Relaxed crystal structures

La2CoIrO6 (P21/c), relaxed in PBE+U:
{"group": "P2_1/n", "cell": {"a": 5.552, "b": 5.828, "c": 7.953, "beta": 90.51}, "sites": [["La", "4e", 0.9833, 0.0618, 0.2515], ["Co", "2b", 0.5, 0, 0], ["Ir", "2c", 0, 0.5, 0], ["O", "4e", 0.0932, 0.4736, 0.2466], ["O", "4e", 0.7015, 0.3035, 0.0498], ["O", "4e", 0.1892, 0.2079, 0.9503]]}

La2NiFeO6 (C2/m), relaxed in r2SCAN+U:
{"group": "I2/m", "cell": {"a": 5.554, "b": 5.47, "c": 7.759, "beta": 89.97}, "sites": [["La", "4i", 0.5056, 0, 0.2495], ["Fe", "2a", 0, 0, 0], ["Ni", "2c", 0, 0, 0.5], ["O", "4i", 0.0728, 0, 0.2473], ["O", "8j", 0.2471, 0.2483, 0.9603]]}
